Relaxed structures from a DFT study of gaseous RuS2; name: ruthenium disulfide

They can include metastable forms and fragments. An ion may have rearranged or come apart. Learned potentials proposed many of the starting structures.

The neutral form of RuS2 (1 Ru and 2 S atoms, triplet), relaxed in ωB97X-D3(BJ):
3
pbc="F F F"
Ru -0.438 0.421 -0.351
S -0.756 -1.572 -0.242
S 1.194 1.151 0.593

The cation of RuS2 (1 Ru and 2 S atoms, charge +1, doublet), relaxed in ωB97X-D3(BJ):
3
pbc="F F F"
Ru -0.873 0.803 -0.664
S -0.108 -1.164 0.127
S 0.981 0.361 0.537

The anion of RuS2 (1 Ru and 2 S atoms, charge -1, quartet), relaxed in ωB97X-D3(BJ):
3
pbc="F F F"
Ru -0.411 0.399 -0.356
S -0.826 -1.657 -0.263
S 1.238 1.258 0.62
